Relaxed structures from a DFT study of Ti(CH3C(CH3)O) adsorbed on Al-terminated Al3Ti(110)

They can include metastable forms and reference structures, such as a clean host or a free molecule. Learned potentials proposed many of the starting structures, and made any amorphous part.

A slab (Al66C3H6OTi19, net moment 1 μB), relaxed in rev-vdW-DF2 with the first 48 atoms held:
95
Lattice="10.842 0 0 -2.7105 12.9145 0 0 0 25" pbc="T T F"
Al 1.355 2.152 6
Al 4.066 2.152 6
Al 6.776 2.152 6
Al 9.487 2.152 6
Al -1.355 6.457 6
Al 1.355 6.457 6
Al 4.066 6.457 6
Al 6.776 6.457 6
Al -1.355 10.762 6
Al 1.355 10.762 6
Al 4.066 10.762 6
Al 6.776 10.762 6
Al 0 0 7.355
Ti 2.711 0 7.355
Al 5.421 0 7.355
Ti 8.132 0 7.355
Ti 0 4.305 7.355
Al 2.71 4.305 7.355
Ti 5.421 4.305 7.355
Al 8.132 4.305 7.355
Al 0 8.61 7.355
Ti 2.711 8.61 7.355
Al 5.421 8.61 7.355
Ti 8.131 8.61 7.355
Al 1.355 2.152 8.71
Al 4.066 2.152 8.71
Al 6.776 2.152 8.71
Al 9.487 2.152 8.71
Al -1.355 6.457 8.71
Al 1.355 6.457 8.71
Al 4.066 6.457 8.71
Al 6.776 6.457 8.71
Al -1.355 10.762 8.71
Al 1.355 10.762 8.71
Al 4.066 10.762 8.71
Al 6.776 10.762 8.71
Ti 0 0 10.066
Al 2.711 0 10.066
Ti 5.421 0 10.066
Al 8.132 0 10.066
Al 0 4.305 10.066
Ti 2.71 4.305 10.066
Al 5.421 4.305 10.066
Ti 8.132 4.305 10.066
Ti 0 8.61 10.066
Al 2.711 8.61 10.066
Ti 5.421 8.61 10.066
Al 8.131 8.61 10.066
Al 6.774 2.149 11.408
Al 1.355 2.155 11.404
Al 4.065 2.152 11.402
Al 9.485 2.153 11.407
Al 1.355 6.437 11.429
Al 4.064 6.439 11.421
Al 6.779 6.456 11.405
Al 9.483 6.456 11.409
Al -1.36 10.765 11.399
Al 1.348 10.781 11.398
Al 4.075 10.788 11.404
Al 6.781 10.767 11.399
Ti 2.711 8.651 12.657
Ti -0.006 4.299 12.78
Ti 5.416 4.298 12.782
Ti 8.132 8.6 12.783
Ti -0.005 12.906 12.774
Ti 5.43 12.904 12.784
Al 2.705 4.291 12.94
Al 0.004 0.007 12.951
Al 8.126 4.286 12.96
Al 0.014 8.592 13.001
Al 5.412 8.623 12.985
Al 2.712 12.868 12.956
Al 4.064 2.144 14.05
Al -1.372 10.761 14.043
Al 6.824 10.761 14.042
Al 1.357 2.147 14.059
Al 6.772 2.136 14.06
Al 9.483 2.138 14.06
Al 4.057 6.402 14.13
Al 9.473 6.441 14.067
Al 6.772 6.451 14.061
Al 1.297 10.794 14.135
Al 1.338 6.373 14.153
Al 4.165 10.826 14.201
Ti 2.68 8.677 15.099
O 3.622 10.252 15.955
H 2.547 12.732 15.989
C 2.208 10.58 16.191
C 2.08 12.015 16.681
H 1.024 12.299 16.8
H 1.564 8.536 16.938
C 1.646 9.617 17.238
H 0.615 9.91 17.484
H 2.588 12.105 17.66
H 2.265 9.625 18.151

A slab (Al66C3H6OTi19), relaxed in rev-vdW-DF2 with the first 48 atoms held:
95
Lattice="10.842 0 0 -2.7105 12.9145 0 0 0 25" pbc="T T F"
Al 1.355 2.152 6
Al 4.066 2.152 6
Al 6.776 2.152 6
Al 9.487 2.152 6
Al -1.355 6.457 6
Al 1.355 6.457 6
Al 4.066 6.457 6
Al 6.776 6.457 6
Al -1.355 10.762 6
Al 1.355 10.762 6
Al 4.066 10.762 6
Al 6.776 10.762 6
Al 0 0 7.355
Ti 2.711 0 7.355
Al 5.421 0 7.355
Ti 8.132 0 7.355
Ti 0 4.305 7.355
Al 2.71 4.305 7.355
Ti 5.421 4.305 7.355
Al 8.132 4.305 7.355
Al 0 8.61 7.355
Ti 2.711 8.61 7.355
Al 5.421 8.61 7.355
Ti 8.131 8.61 7.355
Al 1.355 2.152 8.71
Al 4.066 2.152 8.71
Al 6.776 2.152 8.71
Al 9.487 2.152 8.71
Al -1.355 6.457 8.71
Al 1.355 6.457 8.71
Al 4.066 6.457 8.71
Al 6.776 6.457 8.71
Al -1.355 10.762 8.71
Al 1.355 10.762 8.71
Al 4.066 10.762 8.71
Al 6.776 10.762 8.71
Ti 0 0 10.066
Al 2.711 0 10.066
Ti 5.421 0 10.066
Al 8.132 0 10.066
Al 0 4.305 10.066
Ti 2.71 4.305 10.066
Al 5.421 4.305 10.066
Ti 8.132 4.305 10.066
Ti 0 8.61 10.066
Al 2.711 8.61 10.066
Ti 5.421 8.61 10.066
Al 8.131 8.61 10.066
Al 1.351 2.13 11.434
Al 4.078 2.131 11.405
Al 6.779 2.151 11.397
Al 9.482 2.156 11.387
Al 1.348 6.472 11.443
Al 4.069 6.476 11.42
Al 6.776 6.458 11.407
Al 9.485 6.46 11.399
Al -1.35 10.761 11.411
Al 1.357 10.762 11.402
Al 4.067 10.763 11.405
Al 6.779 10.762 11.414
Al 2.705 4.287 12.707
Ti 8.135 0 12.778
Ti 0.011 4.307 12.794
Ti 5.403 4.307 12.817
Ti 2.712 8.628 12.769
Ti 8.133 8.611 12.783
Ti 0.007 12.906 12.764
Al 0.016 0.015 13.009
Al 5.418 -0.001 12.964
Al 8.129 4.315 12.957
Al 0.012 8.595 12.985
Al 5.416 8.609 12.968
Al 6.787 2.141 14.041
Al 9.479 2.156 14.01
Al -1.359 6.47 14.046
Al 4.058 2.156 14.054
Al 1.377 6.414 14.142
Al 4.039 6.434 14.089
Al 6.775 6.469 14.056
Al -1.355 10.76 14.064
Al 1.353 10.766 14.053
Al 4.073 10.763 14.061
Al 6.781 10.761 14.068
Al 1.362 2.201 14.22
Ti 2.702 4.201 15.343
H 1.293 0.568 16.642
C 1.536 2.743 16.662
H -0.188 4.083 16.692
H 2.982 1.117 16.797
H 10.238 2.349 16.766
C 1.945 1.339 17.084
C 0.126 3.108 17.092
O 2.457 3.704 17.085
H 1.863 1.26 18.183
H 0.089 3.157 18.196

A slab (Al66C3H6OTi19, net moment 1.1 μB), relaxed in rev-vdW-DF2 with the first 48 atoms held:
95
Lattice="10.842 0 0 -2.7105 12.9145 0 0 0 25" pbc="T T F"
Al 1.355 2.152 6
Al 4.066 2.152 6
Al 6.776 2.152 6
Al 9.487 2.152 6
Al -1.355 6.457 6
Al 1.355 6.457 6
Al 4.066 6.457 6
Al 6.776 6.457 6
Al -1.355 10.762 6
Al 1.355 10.762 6
Al 4.066 10.762 6
Al 6.776 10.762 6
Al 0 0 7.355
Ti 2.711 0 7.355
Al 5.421 0 7.355
Ti 8.132 0 7.355
Ti 0 4.305 7.355
Al 2.71 4.305 7.355
Ti 5.421 4.305 7.355
Al 8.132 4.305 7.355
Al 0 8.61 7.355
Ti 2.711 8.61 7.355
Al 5.421 8.61 7.355
Ti 8.131 8.61 7.355
Al 1.355 2.152 8.71
Al 4.066 2.152 8.71
Al 6.776 2.152 8.71
Al 9.487 2.152 8.71
Al -1.355 6.457 8.71
Al 1.355 6.457 8.71
Al 4.066 6.457 8.71
Al 6.776 6.457 8.71
Al -1.355 10.762 8.71
Al 1.355 10.762 8.71
Al 4.066 10.762 8.71
Al 6.776 10.762 8.71
Ti 0 0 10.066
Al 2.711 0 10.066
Ti 5.421 0 10.066
Al 8.132 0 10.066
Al 0 4.305 10.066
Ti 2.71 4.305 10.066
Al 5.421 4.305 10.066
Ti 8.132 4.305 10.066
Ti 0 8.61 10.066
Al 2.711 8.61 10.066
Ti 5.421 8.61 10.066
Al 8.131 8.61 10.066
Al 1.362 2.153 11.398
Al 4.065 2.156 11.402
Al 6.783 2.168 11.428
Al 9.487 2.17 11.42
Al 4.061 6.449 11.41
Al -1.353 6.458 11.403
Al 1.355 6.458 11.409
Al 6.778 6.453 11.407
Al 4.064 10.749 11.412
Al 1.353 10.762 11.394
Al 6.784 10.754 11.357
Al -1.352 10.767 11.466
Ti 5.436 12.882 12.699
Ti 2.733 0.014 12.765
Ti 0.012 4.297 12.783
Ti 5.433 4.297 12.791
Ti 2.709 8.613 12.786
Ti 8.128 8.602 12.751
Al 5.432 0.01 12.93
Al -2.698 12.897 12.896
Al 2.725 4.316 12.964
Al 8.136 4.299 12.956
Al -0.015 8.643 13.024
Al 5.409 8.567 12.957
Al 1.392 2.143 14.043
Al 1.361 10.791 14.042
Al 4.087 2.144 14.056
Al 6.811 2.148 14.137
Al 9.53 2.226 14.133
Al 4.07 6.449 14.073
Al 6.788 6.449 14.062
Al -1.356 6.458 14.053
Al 1.357 6.46 14.061
Al 6.796 10.61 14.054
Al 4.056 10.768 14.082
Al -1.317 10.839 14.274
Ti 5.811 12.814 15.187
O 7.09 11.439 15.754
C -2.327 11.157 16.112
H 0.874 0.356 16.31
H 8.085 9.034 16.398
C -1.818 12.343 16.905
C 8.507 9.888 16.951
H -1.305 9.624 17.239
H -0.777 12.172 17.219
H -2.431 12.497 17.814
H 7.916 10.034 17.874

A slab (Al66C3H6OTi19), relaxed in rev-vdW-DF2 with the first 48 atoms held:
95
Lattice="10.842 0 0 -2.7105 12.9145 0 0 0 25" pbc="T T F"
Al 1.355 2.152 6
Al 4.066 2.152 6
Al 6.776 2.152 6
Al 9.487 2.152 6
Al -1.355 6.457 6
Al 1.355 6.457 6
Al 4.066 6.457 6
Al 6.776 6.457 6
Al -1.355 10.762 6
Al 1.355 10.762 6
Al 4.066 10.762 6
Al 6.776 10.762 6
Al 0 0 7.355
Ti 2.711 0 7.355
Al 5.421 0 7.355
Ti 8.132 0 7.355
Ti 0 4.305 7.355
Al 2.71 4.305 7.355
Ti 5.421 4.305 7.355
Al 8.132 4.305 7.355
Al 0 8.61 7.355
Ti 2.711 8.61 7.355
Al 5.421 8.61 7.355
Ti 8.131 8.61 7.355
Al 1.355 2.152 8.71
Al 4.066 2.152 8.71
Al 6.776 2.152 8.71
Al 9.487 2.152 8.71
Al -1.355 6.457 8.71
Al 1.355 6.457 8.71
Al 4.066 6.457 8.71
Al 6.776 6.457 8.71
Al -1.355 10.762 8.71
Al 1.355 10.762 8.71
Al 4.066 10.762 8.71
Al 6.776 10.762 8.71
Ti 0 0 10.066
Al 2.711 0 10.066
Ti 5.421 0 10.066
Al 8.132 0 10.066
Al 0 4.305 10.066
Ti 2.71 4.305 10.066
Al 5.421 4.305 10.066
Ti 8.132 4.305 10.066
Ti 0 8.61 10.066
Al 2.711 8.61 10.066
Ti 5.421 8.61 10.066
Al 8.131 8.61 10.066
Al 1.353 2.14 11.432
Al 6.767 2.146 11.403
Al 9.485 2.136 11.416
Al 4.068 2.155 11.405
Al 1.357 6.474 11.42
Al 4.069 6.458 11.376
Al 6.77 6.463 11.402
Al 9.482 6.466 11.394
Al -1.35 10.76 11.408
Al 1.36 10.761 11.411
Al 4.07 10.763 11.412
Al 6.784 10.764 11.408
Ti -0.009 4.323 12.656
Ti 2.72 0.003 12.786
Ti 8.143 0.008 12.791
Ti 5.422 4.304 12.785
Ti 2.724 8.591 12.789
Ti 8.145 8.601 12.781
Al 8.126 4.293 12.93
Al 0.009 0.002 12.967
Al 2.689 4.321 12.999
Al 0.012 8.594 12.985
Al 5.44 8.636 12.954
Al 2.721 12.9 12.963
Al 4.117 6.48 14.001
Al 1.393 2.091 14.141
Al 4.09 2.146 14.061
Al 9.501 2.146 14.103
Al 6.784 2.153 14.062
Al 6.787 6.452 14.053
Al 9.484 6.458 14.051
Al 1.365 10.748 14.065
Al -1.345 10.765 14.061
Al 4.076 10.76 14.07
Al 6.793 10.768 14.067
Al 1.405 6.512 14.235
Ti 0.211 4.405 15.256
H 3.192 4.909 16.576
C 1.291 5.996 16.578
H 3.356 6.686 16.738
H 1.218 8.179 16.662
H -0.374 7.386 16.815
O 0.529 4.894 16.983
C 2.741 5.814 17.011
C 0.691 7.305 17.077
H 2.774 5.715 18.111
H 0.78 7.347 18.178

A slab (Al66C3H6OTi19, net moment 1 μB), relaxed in rev-vdW-DF2 with the first 48 atoms held:
95
Lattice="10.842 0 0 -2.7105 12.9145 0 0 0 25" pbc="T T F"
Al 1.355 2.152 6
Al 4.066 2.152 6
Al 6.776 2.152 6
Al 9.487 2.152 6
Al -1.355 6.457 6
Al 1.355 6.457 6
Al 4.066 6.457 6
Al 6.776 6.457 6
Al -1.355 10.762 6
Al 1.355 10.762 6
Al 4.066 10.762 6
Al 6.776 10.762 6
Al 0 0 7.355
Ti 2.711 0 7.355
Al 5.421 0 7.355
Ti 8.132 0 7.355
Ti 0 4.305 7.355
Al 2.71 4.305 7.355
Ti 5.421 4.305 7.355
Al 8.132 4.305 7.355
Al 0 8.61 7.355
Ti 2.711 8.61 7.355
Al 5.421 8.61 7.355
Ti 8.131 8.61 7.355
Al 1.355 2.152 8.71
Al 4.066 2.152 8.71
Al 6.776 2.152 8.71
Al 9.487 2.152 8.71
Al -1.355 6.457 8.71
Al 1.355 6.457 8.71
Al 4.066 6.457 8.71
Al 6.776 6.457 8.71
Al -1.355 10.762 8.71
Al 1.355 10.762 8.71
Al 4.066 10.762 8.71
Al 6.776 10.762 8.71
Ti 0 0 10.066
Al 2.711 0 10.066
Ti 5.421 0 10.066
Al 8.132 0 10.066
Al 0 4.305 10.066
Ti 2.71 4.305 10.066
Al 5.421 4.305 10.066
Ti 8.132 4.305 10.066
Ti 0 8.61 10.066
Al 2.711 8.61 10.066
Ti 5.421 8.61 10.066
Al 8.131 8.61 10.066
Al 9.483 2.148 11.408
Al 1.354 2.157 11.403
Al 4.066 2.151 11.411
Al 6.775 2.152 11.413
Al 1.345 6.441 11.38
Al 4.062 6.442 11.438
Al 6.775 6.446 11.391
Al 9.478 6.46 11.403
Al -1.363 10.761 11.404
Al 1.353 10.783 11.429
Al 4.063 10.769 11.436
Al 6.774 10.771 11.392
Ti 2.691 8.592 12.67
Ti 2.689 0.012 12.77
Ti -0.018 4.292 12.766
Ti 5.408 4.327 12.812
Ti 8.122 8.616 12.778
Ti 5.399 12.891 12.803
Al 5.411 8.582 12.891
Al 5.404 0.001 12.958
Al 10.821 0.014 12.954
Al 2.706 4.331 13.007
Al 8.116 4.282 12.963
Al -0.005 8.64 12.984
Al 1.269 6.376 14.02
Al 6.784 6.445 14.025
Al 6.747 10.764 14.029
Al 6.749 2.145 14.07
Al 9.458 2.144 14.066
Al 1.336 2.157 14.055
Al 4.047 2.155 14.067
Al 9.454 6.466 14.057
Al -1.395 10.77 14.064
Al 4.002 10.688 14.175
Al 1.295 10.884 14.15
Al 4.066 6.526 14.291
Ti 2.436 8.599 15.212
O 3.734 7.268 16.034
H 6.123 8.618 15.962
C 4.046 8.558 16.568
C 5.497 8.805 16.848
H 5.658 9.846 17.166
H 2.024 8.951 17.402
H 5.856 8.14 17.658
C 3.1 8.847 17.716
H 3.36 9.797 18.201
H 3.095 8.03 18.459
